Relaxed structures: In0.5625Al0.4375P/Ge on MgS0.5625Se0.4375(110)

Each layer is strained to the substrate's lattice, and an alloy is one quasirandom cell.

Bulk In0.5625Al0.4375P, strained in its (110) plane (7 Al, 9 In and 16 P atoms), relaxed in r2SCAN+rVV10:
32
Lattice="8.1642 0 0 0 11.546 0 0 0 7.9762" pbc="T T T"
P 2.15 4.338 0.888
P 6.109 10.023 0.891
In 4.114 0.039 0.962
In 8.123 0.05 0.96
P 6.007 4.226 0.996
Al 4.113 5.704 0.965
In 8.128 5.705 0.958
P 2.044 10.14 1
P 8.054 1.573 2.991
In 2.093 2.9 3.006
Al 6.074 2.897 3.007
P 4.086 6.996 2.992
P 0.005 7.198 2.999
In 2.101 8.621 3.015
In 6.07 8.617 3.013
P 4.199 1.431 3.089
Al 4.113 0.043 5.02
In 8.128 0.045 5.021
P 6.019 4.251 4.986
Al 4.115 5.709 5.017
In 8.129 5.705 5.02
P 2.152 10.232 4.987
P 2.142 4.363 5.095
P 6.006 10.115 5.097
P 4.084 1.544 6.881
P 0.001 1.685 6.976
Al 2.09 2.915 6.963
Al 6.076 2.905 6.963
P 4.2 7.111 6.977
P 8.057 7.314 6.965
In 2.097 8.623 6.959
Al 6.076 8.626 6.962

A superlattice of the two layers (14 Al, 64 Ge, 18 In and 32 P atoms), relaxed in r2SCAN:
128
Lattice="8.1642 0 0 0 11.546 0 0 0 31.8137" pbc="T T T"
P 2.134 4.255 0.945
P 2.047 9.968 0.946
Al 4.1 5.626 1.041
In 8.137 5.67 0.955
P 6.116 9.936 0.952
In 4.099 11.489 0.967
In 8.146 11.485 0.959
P 6.023 4.169 1.063
P 8.06 1.431 3.022
In 2.095 2.75 3.03
Al 6.076 2.746 3.03
In 2.101 8.476 3.003
In 6.07 8.474 3.045
P 4.198 1.284 3.133
P 4.083 6.861 3.08
P 0.004 7.069 3.059
P 6.019 4.107 5.007
P 2.151 10.101 4.973
P 2.142 4.22 5.119
Al 4.115 5.562 5.077
In 8.129 5.56 5.064
P 6.004 9.983 5.121
Al 4.113 11.455 5.062
In 8.127 11.456 5.052
P 4.082 1.405 6.924
P 0.001 1.545 7.012
Al 2.087 2.774 6.986
Al 6.078 2.762 6.981
P 4.2 6.981 7.014
P 8.058 7.177 7.006
In 2.094 8.489 6.95
Al 6.078 8.491 6.981
P 2.149 4.206 8.876
P 6.11 9.89 8.882
P 6.008 4.094 8.976
Al 4.113 5.566 8.961
In 8.129 5.574 8.981
P 2.044 9.999 8.975
In 4.111 11.447 8.983
In 8.126 11.457 8.972
P 8.057 1.445 11.002
In 2.095 2.766 10.985
Al 6.077 2.762 10.974
P 4.085 6.854 10.982
P 0.006 7.053 11.039
In 2.101 8.478 10.989
In 6.072 8.473 10.989
P 4.202 1.302 11.11
P 6.02 4.105 12.944
P 2.151 10.105 12.939
Al 4.113 5.562 12.998
Al 4.114 11.447 13.036
In 8.134 11.448 13.023
P 2.143 4.209 13.082
In 8.132 5.56 13.071
P 6.014 9.982 13.055
P 4.085 1.388 14.945
Al 6.09 2.786 14.928
P 4.181 7.066 14.886
P 0 1.502 15.028
Al 2.077 2.787 14.969
P 8.071 7.193 15.023
In 2.086 8.591 14.984
Al 6.085 8.553 14.952
Ge 4.104 0.096 16.949
Ge 2.044 4.405 16.86
Ge 6.117 4.372 16.861
Ge 4.099 5.817 16.916
Ge 6.113 10.172 16.858
Ge 8.138 0.099 16.952
Ge 8.143 5.823 16.952
Ge 2.045 10.265 16.972
Ge 4.087 1.616 18.893
Ge 8.157 1.602 18.908
Ge 2.036 3.035 18.903
Ge 6.126 3.033 18.918
Ge 4.086 7.375 18.857
Ge 8.159 7.364 18.888
Ge 2.036 8.8 18.934
Ge 6.127 8.805 18.901
Ge 0.001 0.124 20.88
Ge 4.079 0.127 20.863
Ge 2.04 4.479 20.892
Ge 6.123 4.489 20.897
Ge 0.002 5.908 20.875
Ge 4.079 5.91 20.857
Ge 2.041 10.242 20.921
Ge 6.121 10.247 20.894
Ge 4.082 1.593 22.846
Ge 8.163 1.596 22.856
Ge 2.042 3.02 22.874
Ge 6.121 3.022 22.879
Ge -0.001 7.366 22.857
Ge 4.081 7.36 22.859
Ge 2.042 8.786 22.899
Ge 6.121 8.788 22.877
Ge 4.083 0.134 24.828
Ge 8.162 0.132 24.834
Ge 8.162 5.901 24.832
Ge 2.04 4.477 24.862
Ge 6.123 4.474 24.875
Ge 4.083 5.903 24.853
Ge 2.042 10.257 24.87
Ge 6.122 10.253 24.859
Ge 0 1.582 26.818
Ge 4.082 1.591 26.806
Ge 2.039 3.012 26.848
Ge 4.083 7.373 26.837
Ge 8.163 7.371 26.8
Ge 6.125 8.797 26.85
Ge 6.125 3.012 26.869
Ge 2.039 8.796 26.854
Ge 0.002 0.138 28.806
Ge 4.08 0.136 28.781
Ge 2.045 4.504 28.816
Ge 6.12 4.506 28.846
Ge 0.001 5.917 28.77
Ge 4.081 5.923 28.826
Ge 2.048 10.25 28.849
Ge 6.116 10.258 28.844
Ge 0.003 1.6 30.774
Ge 4.082 1.575 30.756
Ge 2.059 2.991 30.761
Ge 6.107 2.987 30.803
Ge 8.159 7.329 30.758
Ge 2.067 8.696 30.782
Ge 6.099 8.696 30.77
Ge 4.091 7.235 30.907
